Relaxed point defects in MgN3ScZr (P3m1)

Each is one defect in a periodic cell, named by the atoms that it adds and removes. Nearby atoms may have rearranged, and its site needn't be the most stable one. Unless it was free, the lattice is the bulk crystal's, which may come from another functional.

Zr in place of one N atom (Mg9N26Sc9Zr10, charge +3), loosely relaxed in r2SCAN:
54
Lattice="4.8132 -2.7789 -7.7386 0 5.5578 -7.7386 4.8132 2.7789 7.7386" pbc="T T T"
N 4.788 2.772 -11.699
N 4.838 0.964 -9.19
N 3.209 3.713 -9.194
Mg 4.226 2.484 -7.894
Mg 1.603 2.785 -7.744
Zr 6.408 3.635 -7.606
N 4.876 4.592 -6.668
N 7.943 4.557 -6.687
N 6.429 1.894 -6.608
N 4.789 -0.919 -6.52
N 3.148 1.81 -6.454
N 1.604 4.615 -6.512
Sc 4.803 0.91 -5.389
Sc 3.185 3.698 -5.375
Sc 6.426 3.707 -5.055
N 3.214 -0.004 -3.911
N 6.406 0.014 -3.94
N 1.618 2.809 -3.942
N 4.83 2.79 -3.942
N 8.013 2.778 -3.942
N 3.209 5.559 -3.931
N 6.413 5.551 -3.939
Zr 4.744 -0.886 -2.722
Zr 6.395 1.851 -2.657
Zr 1.587 4.607 -2.686
Zr 8.01 4.644 -2.694
Zr 3.181 1.875 -2.623
Zr 9.602 1.873 -2.575
Zr 4.796 4.637 -2.649
N 1.609 0.94 -1.461
N 8.018 0.921 -1.452
N 4.852 6.478 -1.46
N 4.831 0.941 -1.449
N 3.259 3.697 -1.441
N 6.442 3.711 -1.449
Mg 0.038 0.001 -0.055
Mg 3.195 0.018 -0.059
Mg 6.405 0.577 -0.118
Mg 3.769 5.26 -0.123
Mg 1.634 2.756 -0.047
Mg 4.811 2.766 -0.004
Mg 7.992 2.783 0.013
N 3.215 1.854 1.228
N 6.425 1.913 1.28
N 4.879 4.591 1.305
Sc 1.614 0.929 2.35
Sc 4.817 0.959 2.374
Sc 8.039 0.96 2.358
Sc 3.248 3.677 2.392
Sc 6.417 3.709 2.422
Sc 4.865 6.478 2.39
N 4.779 2.743 3.8
Zr 3.233 1.883 5.061
Zr 6.395 1.856 5.112

Zr in place of one N atom (Mg9N26Sc9Zr10, charge +5), loosely relaxed in r2SCAN:
54
Lattice="4.8132 -2.7789 -7.7386 0 5.5578 -7.7386 4.8132 2.7789 7.7386" pbc="T T T"
N 4.887 2.744 -11.622
Zr 3.303 1.815 -10.411
Zr 1.686 4.598 -10.347
Zr 4.894 4.587 -10.343
N 3.298 3.692 -9.19
N 6.505 3.655 -9.164
N 4.873 0.85 -9.128
Zr 3.434 -0.126 -7.799
Mg 4.901 2.781 -7.751
Mg 1.854 3.286 -7.825
Mg 6.459 5.483 -7.75
Mg 3.273 5.516 -7.723
N 3.162 1.744 -6.591
N 6.428 1.792 -6.473
N 4.861 4.605 -6.475
N 8.08 4.656 -6.473
N 1.681 4.676 -6.434
Sc 6.474 3.672 -5.39
Sc 4.914 1.007 -5.272
Sc 3.265 3.706 -5.329
Sc 1.704 6.427 -5.277
Sc 7.997 6.36 -5.278
Sc 1.705 0.869 -5.107
N 3.273 -0.036 -3.914
N 6.485 -0.042 -3.885
N 1.686 2.734 -3.868
N 4.877 2.725 -3.907
N 8.096 2.738 -3.886
N 3.291 5.51 -3.876
N 6.5 5.531 -3.906
Zr 0.102 1.795 -2.662
Zr 6.5 1.79 -2.669
Zr 3.279 1.8 -2.611
Zr 1.7 4.601 -2.57
Zr 4.891 4.588 -2.591
Zr 3.287 7.345 -2.568
N 4.87 0.857 -1.452
N 6.574 3.621 -1.524
N 1.677 0.885 -1.42
N 8.115 0.915 -1.39
N 3.31 3.644 -1.4
N 4.914 6.427 -1.403
Mg 4.483 2.305 -0.09
Mg 1.745 2.781 -0.027
Mg 3.287 5.514 0.024
Mg 4.887 8.213 -0.025
Mg 6.081 3.888 0.292
N 6.488 1.944 1.151
N 3.206 1.765 1.309
N 4.769 4.661 1.366
Sc 4.839 0.877 2.407
Sc 3.251 3.669 2.399
Sc 4.866 6.467 2.398
N 4.893 2.732 3.872

Zr in place of one N atom (Mg9N26Sc9Zr10, charge +7), loosely relaxed in r2SCAN:
54
Lattice="4.8132 -2.7789 -7.7386 0 5.5578 -7.7386 4.8132 2.7789 7.7386" pbc="T T T"
N 4.816 2.79 -11.618
Zr 4.809 4.633 -10.308
N 3.181 3.694 -9.157
N 6.446 3.689 -9.158
N 4.8 0.801 -9.08
Zr 4.77 -0.9 -7.985
Mg 1.624 2.796 -7.738
Mg 4.815 2.797 -7.696
Mg 3.227 5.547 -7.694
Mg 6.4 5.545 -7.696
N 3.245 1.813 -6.473
N 6.395 1.81 -6.47
N 1.607 4.657 -6.462
N 8.051 4.676 -6.471
N 4.825 4.626 -6.445
Sc 3.218 3.708 -5.369
Sc 6.42 3.703 -5.383
Sc 4.82 1.098 -5.199
Sc 1.752 6.4 -5.2
Sc 7.875 6.393 -5.204
N 3.216 -0.004 -3.871
N 6.41 -0.006 -3.883
N 4.805 2.741 -3.886
N 1.623 2.783 -3.888
N 8.009 2.788 -3.899
N 3.179 5.575 -3.894
N 6.448 5.583 -3.883
Zr 3.227 1.859 -2.59
Zr 6.397 1.857 -2.589
Zr 1.615 4.645 -2.583
Zr 4.812 4.633 -2.635
Zr 8.008 4.647 -2.593
Zr 3.201 7.395 -2.582
Zr 6.423 7.391 -2.594
N 3.257 3.739 -1.488
N 6.355 3.74 -1.504
N 4.807 6.424 -1.489
N 4.809 0.958 -1.418
N 1.467 1.001 -1.293
N 8.124 1.001 -1.345
Mg 4.807 2.756 0
Mg 2.195 3.094 0.017
Mg 7.403 3.135 0.02
Mg 3.211 5.56 -0.01
Mg 4.841 7.671 0.014
N 3.188 1.84 1.278
N 6.47 1.841 1.268
N 4.827 4.625 1.264
Sc 4.814 0.917 2.368
Sc 3.194 3.695 2.411
Sc 6.43 3.697 2.421
Sc 4.815 6.501 2.41
N 4.82 2.763 3.851
Zr 4.807 4.634 4.776

Zr in place of one N atom (Mg9N26Sc9Zr10, charge +2, atomic moments summing to 0.7 μB), loosely relaxed in r2SCAN:
54
Lattice="4.8132 -2.7789 -7.7386 0 5.5578 -7.7386 4.8132 2.7789 7.7386" pbc="T T T"
N 4.741 2.765 -11.654
Zr 6.322 1.806 -10.401
Zr 4.722 4.576 -10.351
Zr 7.939 4.595 -10.369
N 3.136 3.657 -9.151
N 6.328 3.683 -9.179
N 4.712 0.873 -9.105
Zr 6.189 -0.104 -7.822
Mg 4.712 2.784 -7.761
Mg 7.81 3.3 -7.845
Mg 3.157 5.489 -7.75
Mg 6.351 5.524 -7.724
N 6.462 1.771 -6.589
N 3.195 1.809 -6.477
N 1.556 4.641 -6.485
N 4.77 4.6 -6.476
N 7.956 4.68 -6.443
Sc 3.155 3.678 -5.368
Sc 4.741 0.998 -5.282
Sc 6.368 3.688 -5.326
Sc 1.614 6.369 -5.257
Sc 7.903 6.411 -5.268
Sc 7.933 0.85 -5.066
N 3.138 -0.046 -3.907
N 6.349 -0.029 -3.922
N 1.52 2.739 -3.889
N 4.73 2.712 -3.918
N 7.921 2.74 -3.886
N 3.133 5.527 -3.925
N 6.319 5.521 -3.9
Zr 3.127 1.795 -2.664
Zr 6.346 1.804 -2.619
Zr 9.516 1.793 -2.623
Zr 4.733 4.598 -2.597
Zr 7.938 4.589 -2.597
Zr 6.337 7.357 -2.592
N 3.049 3.578 -1.486
N 4.756 0.845 -1.444
N 1.522 0.878 -1.357
N 7.946 0.864 -1.415
N 6.321 3.622 -1.387
N 4.715 6.421 -1.378
Mg 5.124 2.315 -0.094
Mg 7.885 2.797 -0.035
Mg 6.359 5.522 0.014
Mg 4.775 8.23 -0.025
Mg 3.515 3.884 0.339
N 3.192 1.951 1.156
N 6.435 1.779 1.282
N 4.878 4.674 1.347
Sc 4.764 0.878 2.431
Sc 6.378 3.668 2.396
Sc 4.767 6.463 2.41
N 4.734 2.723 3.854

Zr in place of one N atom (Mg9N26Sc9Zr10, charge +4, atomic moments summing to 0.7 μB), loosely relaxed in r2SCAN:
54
Lattice="4.8132 -2.7789 -7.7386 0 5.5578 -7.7386 4.8132 2.7789 7.7386" pbc="T T T"
N 4.886 2.74 -11.619
Zr 3.302 1.819 -10.412
Zr 4.893 4.587 -10.357
Zr 1.677 4.596 -10.342
N 3.306 3.691 -9.191
N 6.511 3.653 -9.157
N 4.881 0.845 -9.119
Zr 3.405 -0.12 -7.83
Mg 1.868 3.295 -7.819
Mg 6.462 5.479 -7.751
Mg 4.897 2.779 -7.747
Mg 3.273 5.517 -7.718
N 3.138 1.773 -6.588
N 6.43 1.791 -6.476
N 4.863 4.604 -6.48
N 8.081 4.654 -6.473
N 1.671 4.683 -6.435
Sc 6.477 3.669 -5.389
Sc 4.917 0.989 -5.275
Sc 3.276 3.694 -5.318
Sc 1.725 6.419 -5.261
Sc 8.009 6.367 -5.283
Sc 1.713 0.874 -5.114
N 3.273 -0.037 -3.919
N 6.479 -0.049 -3.891
N 1.689 2.734 -3.869
N 4.865 2.73 -3.917
N 8.091 2.735 -3.886
N 3.289 5.504 -3.889
N 6.492 5.536 -3.917
Zr 0.098 1.794 -2.665
Zr 6.492 1.788 -2.673
Zr 3.276 1.801 -2.611
Zr 1.701 4.6 -2.57
Zr 4.889 4.583 -2.605
Zr 3.283 7.348 -2.573
N 4.879 0.853 -1.452
N 6.588 3.622 -1.52
N 1.685 0.886 -1.416
N 8.141 0.902 -1.371
N 3.316 3.644 -1.385
N 4.93 6.429 -1.384
Mg 4.487 2.294 -0.086
Mg 1.737 2.779 -0.025
Mg 3.29 5.515 0.022
Mg 4.883 8.218 -0.029
Mg 6.06 3.909 0.284
N 6.462 1.947 1.149
N 3.203 1.765 1.308
N 4.759 4.663 1.381
Sc 4.852 0.878 2.413
Sc 3.247 3.669 2.405
Sc 4.869 6.473 2.401
N 4.892 2.726 3.868

Zr in place of one N atom (Mg9N26Sc9Zr10, charge +6, atomic moments summing to 0.5 μB), loosely relaxed in r2SCAN:
54
Lattice="4.8132 -2.7789 -7.7386 0 5.5578 -7.7386 4.8132 2.7789 7.7386" pbc="T T T"
N 4.817 2.776 -11.598
Zr 4.808 4.633 -10.306
N 3.183 3.696 -9.156
N 6.443 3.69 -9.157
N 4.796 0.809 -9.076
Zr 4.769 -0.903 -7.973
Mg 1.628 2.799 -7.737
Mg 4.814 2.791 -7.698
Mg 3.224 5.548 -7.696
Mg 6.406 5.549 -7.698
N 3.234 1.827 -6.471
N 6.404 1.818 -6.467
N 1.612 4.64 -6.457
N 8.048 4.663 -6.469
N 4.826 4.626 -6.45
Sc 3.218 3.708 -5.366
Sc 6.421 3.703 -5.381
Sc 4.817 1.05 -5.24
Sc 1.711 6.423 -5.24
Sc 7.916 6.419 -5.244
N 3.205 0.004 -3.852
N 6.422 0 -3.861
N 4.806 2.733 -3.886
N 1.62 2.781 -3.885
N 8.011 2.787 -3.9
N 3.173 5.578 -3.889
N 6.455 5.586 -3.884
Zr 3.231 1.856 -2.597
Zr 6.392 1.855 -2.597
Zr 4.811 4.634 -2.636
Zr 1.614 4.652 -2.589
Zr 8.007 4.653 -2.601
Zr 3.195 7.392 -2.589
Zr 6.426 7.389 -2.6
N 3.259 3.738 -1.478
N 6.357 3.74 -1.496
N 4.809 6.423 -1.48
N 4.807 0.955 -1.417
N 1.474 0.998 -1.287
N 8.115 0.998 -1.344
Mg 4.808 2.752 0.001
Mg 2.19 3.085 0.022
Mg 7.409 3.136 0.024
Mg 3.21 5.559 -0.008
Mg 4.846 7.678 0.019
N 3.204 1.844 1.284
N 6.456 1.845 1.269
N 4.827 4.625 1.263
Sc 4.814 0.918 2.371
Sc 3.199 3.697 2.41
Sc 6.425 3.701 2.419
Sc 4.815 6.495 2.409
N 4.82 2.766 3.853
Zr 4.807 4.634 4.785

Zr in place of one Mg atom (Mg8N27Sc9Zr10, charge +2), loosely relaxed in r2SCAN:
54
Lattice="4.8132 -2.7789 -7.7386 0 5.5578 -7.7386 4.8132 2.7789 7.7386" pbc="T T T"
Zr 4.814 2.776 -15.463
N 4.817 2.775 -11.63
Zr 6.405 1.852 -10.343
Zr 4.806 4.619 -10.344
N 4.809 0.916 -9.189
N 3.199 3.704 -9.188
N 6.419 3.706 -9.193
Mg 4.813 2.775 -7.758
N 4.814 -0.991 -6.532
N 3.219 1.852 -6.504
N 6.418 1.85 -6.508
N 4.816 4.62 -6.505
N 1.554 4.655 -6.531
N 8.075 4.656 -6.532
Sc 4.808 0.954 -5.382
Sc 3.222 3.692 -5.384
Sc 6.385 3.687 -5.38
N 3.213 -0.005 -3.918
N 6.412 -0.005 -3.914
N 1.607 2.777 -3.916
N 4.814 2.774 -3.918
N 8.02 2.779 -3.914
N 3.207 5.55 -3.914
N 6.422 5.551 -3.913
Zr 3.22 1.853 -2.625
Zr 6.412 1.851 -2.615
Zr 4.813 4.614 -2.623
Zr 8.03 4.633 -2.605
N 4.811 0.932 -1.454
N 3.212 3.697 -1.455
N 6.408 3.697 -1.455
N 4.813 6.504 -1.451
N 1.583 0.911 -1.449
N 8.041 0.911 -1.447
Mg 3.238 0.008 -0.029
Mg 6.386 0.003 -0.025
Mg 1.632 2.797 -0.028
Mg 4.814 2.774 -0.019
Mg 7.999 2.798 -0.025
Mg 3.2 5.518 -0.03
Mg 6.422 5.522 -0.029
N 3.208 1.844 1.237
N 6.426 1.843 1.237
N 4.816 4.633 1.237
Sc 4.805 0.928 2.345
Sc 3.206 3.7 2.347
Sc 6.406 3.702 2.341
Sc 7.971 0.949 2.42
Sc 1.643 0.951 2.424
Sc 4.806 6.43 2.424
N 4.815 2.776 3.828
Zr 3.196 1.842 5.073
Zr 6.436 1.84 5.071
Zr 4.813 4.644 5.073

Zr in place of one Sc atom (Mg24N72Sc23Zr25, charge +1), relaxed in r2SCAN:
144
Lattice="-4.8132 8.3367 -7.7386 -4.8132 8.3367 7.7386 9.6264 5.5578 -7.7386" pbc="T T T"
Sc 4.792 12.023 -13.114
Sc 3.18 14.814 -13.114
N 3.213 11.118 -11.642
N 1.609 13.896 -11.642
Zr 1.603 10.186 -10.36
Zr 4.813 10.184 -10.357
Zr -0.003 12.969 -10.36
Zr 3.201 12.964 -10.351
Zr 1.599 15.75 -10.356
N 0 9.262 -9.187
N 3.208 9.263 -9.191
N 6.419 9.263 -9.188
N -1.605 12.042 -9.187
N 1.606 12.043 -9.193
N 4.813 12.043 -9.192
N -0.001 14.82 -9.191
N 3.209 14.819 -9.192
N 1.605 17.601 -9.188
Mg -1.575 8.321 -7.785
Mg 1.609 8.337 -7.758
Mg 4.814 8.337 -7.756
Mg 8.016 8.34 -7.759
Mg 0.007 11.12 -7.759
Mg 3.209 11.117 -7.755
Mg 6.416 11.114 -7.752
Mg -3.208 11.151 -7.785
Mg -1.602 13.899 -7.758
Mg 1.605 13.895 -7.754
Mg 0.001 16.674 -7.756
Mg 3.207 16.674 -7.752
Mg 1.604 19.445 -7.759
N -3.208 7.431 -6.495
N 0.001 7.411 -6.501
N 3.211 7.411 -6.504
N 6.422 7.41 -6.501
N -4.795 10.18 -6.495
N -1.622 10.179 -6.495
N 1.603 10.19 -6.502
N 4.814 10.19 -6.503
N -3.208 12.969 -6.501
N 0 12.967 -6.502
N 3.21 12.969 -6.502
N -1.603 15.748 -6.504
N 1.605 15.748 -6.502
N 0.002 18.53 -6.501
Sc -1.585 6.465 -5.376
Sc 1.61 6.482 -5.388
Sc 4.808 6.485 -5.388
Zr -3.21 9.264 -5.409
Sc 0.028 9.257 -5.376
Sc 3.214 9.264 -5.386
Sc 6.416 9.266 -5.383
Sc 1.607 12.045 -5.384
Sc 4.813 12.044 -5.385
Sc -4.821 12.071 -5.376
Sc -1.596 12.071 -5.376
Sc -3.209 14.828 -5.388
Sc 0.003 14.827 -5.386
Sc 3.209 14.821 -5.385
Sc -1.608 17.597 -5.388
Sc 1.605 17.599 -5.383
N -3.208 5.556 -3.9
N -0.003 5.561 -3.903
N 3.21 5.558 -3.902
N -4.801 8.343 -3.915
N -1.616 8.344 -3.916
N 1.6 8.339 -3.905
N 4.813 8.339 -3.901
N -6.418 11.116 -3.9
N -3.209 11.101 -3.916
N 0.001 11.116 -3.9
N 3.211 11.117 -3.899
N -4.812 13.89 -3.903
N -1.604 13.889 -3.904
N 1.607 13.895 -3.899
N -3.207 16.674 -3.902
N 0.002 16.671 -3.901
Zr -1.605 4.626 -2.617
Zr 1.606 4.633 -2.627
Zr -3.208 7.402 -2.602
Zr 0.007 7.408 -2.613
Zr 3.212 7.413 -2.62
Zr -4.821 10.194 -2.602
Zr -1.597 10.194 -2.603
Zr 1.609 10.193 -2.618
Zr 4.812 10.191 -2.618
Zr -6.423 12.97 -2.617
Zr -3.208 12.975 -2.613
Zr 0.005 12.97 -2.618
Zr 3.208 12.968 -2.624
Zr -4.811 15.748 -2.627
Zr -1.601 15.749 -2.62
Zr 1.605 15.745 -2.618
N -1.603 6.486 -1.453
N 1.603 6.486 -1.456
N -3.209 9.263 -1.451
N -0.001 9.262 -1.453
N 3.209 9.263 -1.451
N -4.811 12.042 -1.452
N -1.605 12.041 -1.453
N 1.605 12.042 -1.451
N -3.208 14.818 -1.455
N 0 14.821 -1.452
N 0.004 3.706 -1.447
N 4.814 12.045 -1.445
N -6.415 14.824 -1.447
N 3.212 14.82 -1.445
Mg 0 5.562 -0.018
Mg -4.814 8.337 -0.014
Mg -1.605 8.338 -0.014
Mg 1.605 8.338 -0.018
Mg -3.208 11.115 -0.014
Mg 0.002 11.117 -0.014
Mg 3.206 11.113 -0.018
Mg -4.81 13.893 -0.018
Mg -1.603 13.895 -0.018
Mg 1.601 13.893 -0.018
Mg 4.784 13.878 -0.046
N -1.601 4.63 1.236
N -3.208 7.41 1.236
N 0 7.411 1.235
N -4.813 10.19 1.237
N -1.604 10.19 1.236
N 1.605 10.189 1.235
N -6.418 12.972 1.237
N -3.208 12.968 1.235
N 0 12.969 1.235
N 3.209 12.969 1.239
Sc -1.608 6.49 2.352
Sc -3.21 9.264 2.352
Sc -0.001 9.264 2.351
Sc -4.811 12.038 2.352
Sc -1.605 12.042 2.351
Sc 1.598 12.039 2.352
N -3.208 5.559 3.841
N -4.812 8.337 3.839
N -1.602 8.335 3.838
N -6.416 11.115 3.841
N -3.208 11.117 3.838
N 0.002 11.116 3.839
Zr -3.209 7.413 5.118
Zr -4.812 10.188 5.118
Zr -1.605 10.189 5.116
N -3.206 9.264 6.291

Sc in place of one Zr atom (Mg24N72Sc25Zr23, charge -1), relaxed in r2SCAN:
144
Lattice="-4.8132 8.3367 -7.7386 -4.8132 8.3367 7.7386 9.6264 5.5578 -7.7386" pbc="T T T"
Sc 4.813 12.047 -13.119
Sc 3.214 14.824 -13.11
N 3.209 11.108 -11.643
N 6.419 11.109 -11.642
N 1.607 13.895 -11.643
N 4.813 13.872 -11.648
N 3.191 16.683 -11.648
Zr 1.611 10.194 -10.359
Zr 4.812 10.192 -10.363
Zr 0.007 12.972 -10.355
Zr 3.224 12.997 -10.354
Zr 1.638 15.745 -10.354
N 0 9.261 -9.19
N 3.21 9.264 -9.191
N 6.417 9.262 -9.191
N -1.604 12.041 -9.191
N 1.603 12.038 -9.19
N 4.813 12.041 -9.189
N -0.003 14.82 -9.19
N 3.192 14.811 -9.181
N 1.604 17.599 -9.188
Mg -1.607 8.336 -7.754
Mg 1.604 8.336 -7.758
Mg 4.814 8.338 -7.758
Mg -3.209 11.114 -7.754
Mg 0 11.115 -7.757
Mg 3.21 11.119 -7.759
Mg -1.605 13.894 -7.757
Mg 1.609 13.896 -7.761
Mg 0.004 16.672 -7.759
N -3.208 7.41 -6.504
N 0 7.41 -6.502
N 3.209 7.41 -6.504
N 6.418 7.409 -6.504
N -4.813 10.189 -6.498
N -1.605 10.188 -6.504
N 1.605 10.189 -6.505
N 4.813 10.19 -6.506
N -3.21 12.968 -6.504
N 0.001 12.968 -6.505
N 3.21 12.968 -6.502
N -1.604 15.746 -6.505
N 1.606 15.746 -6.502
N 0.001 18.524 -6.505
Sc -1.609 6.486 -5.384
Sc 1.602 6.486 -5.386
Sc 4.815 6.487 -5.385
Sc -3.216 9.266 -5.371
Sc -0.004 9.265 -5.384
Sc 3.21 9.264 -5.387
Sc 6.421 9.261 -5.38
Sc -4.815 12.035 -5.371
Sc -1.61 12.039 -5.379
Sc 1.602 12.042 -5.387
Sc 4.814 12.044 -5.389
Sc -3.209 14.817 -5.384
Sc -0.001 14.819 -5.387
Sc 3.209 14.821 -5.388
Sc -1.603 17.601 -5.387
Sc 1.606 17.601 -5.389
N 0 5.558 -3.901
N 3.21 5.558 -3.902
N -1.607 8.338 -3.904
N 1.601 8.337 -3.903
N 4.807 8.339 -3.905
N -3.19 11.125 -3.91
N 0.007 11.117 -3.904
N 3.211 11.116 -3.903
N 6.414 11.118 -3.903
N -4.812 13.89 -3.903
N -1.599 13.897 -3.904
N 1.607 13.894 -3.902
N -3.208 16.668 -3.903
N 0.002 16.673 -3.903
Zr -1.611 4.64 -2.621
Zr 1.604 4.633 -2.62
Zr -3.223 7.438 -2.616
Zr -0.005 7.414 -2.616
Zr 3.217 7.411 -2.621
Sc -4.813 10.189 -2.626
Zr -1.638 10.186 -2.615
Zr 1.596 10.188 -2.622
Zr 4.816 10.185 -2.625
Zr -6.4 12.94 -2.615
Zr -3.227 12.94 -2.615
Zr -0.005 12.964 -2.624
Zr 3.21 12.965 -2.622
Zr -4.812 15.741 -2.616
Zr -1.609 15.74 -2.622
Zr 1.602 15.747 -2.622
N 0.001 3.704 -1.452
N -1.602 6.481 -1.451
N 1.603 6.483 -1.453
N 0.004 9.262 -1.451
N 3.211 9.262 -1.453
N 1.605 12.041 -1.453
N 4.814 12.04 -1.452
N -6.418 14.823 -1.451
N -3.207 14.824 -1.451
N 0.001 14.819 -1.452
N 3.209 14.82 -1.452
N -3.192 9.253 -1.442
N -1.603 12.042 -1.449
N -4.812 12.06 -1.442
Mg -1.604 2.779 -0.016
Mg -3.209 5.56 -0.019
Mg -0.001 5.555 -0.016
Mg -1.608 8.338 -0.022
Mg 1.605 8.336 -0.019
Mg -4.812 8.354 -0.034
Mg -6.403 11.107 -0.034
Mg -3.224 11.107 -0.034
Mg -0.002 11.114 -0.02
Mg 3.21 11.115 -0.019
Mg -8.02 13.892 -0.02
Mg -4.813 13.89 -0.022
Mg -1.607 13.892 -0.02
Mg 1.606 13.895 -0.017
N -1.603 4.631 1.235
N -3.206 7.41 1.237
N 0.001 7.409 1.237
N -4.811 10.189 1.235
N -1.602 10.189 1.239
N 1.605 10.189 1.235
N -6.416 12.969 1.237
N -3.208 12.969 1.239
N 0.001 12.968 1.235
N 3.208 12.968 1.234
Sc -1.605 6.48 2.354
Sc -3.209 9.262 2.352
Sc 0.001 9.261 2.353
Sc -4.814 12.043 2.352
Sc -1.606 12.042 2.351
Sc 1.607 12.043 2.353
N -4.813 8.337 3.837
N -1.603 8.335 3.837
N -6.416 11.113 3.837
N -3.207 11.115 3.838
N 0.002 11.115 3.837
Zr -3.203 7.4 5.118
Zr -4.812 10.189 5.118
Zr -1.602 10.187 5.12
N -3.208 9.263 6.287
Mg -4.812 8.336 7.722
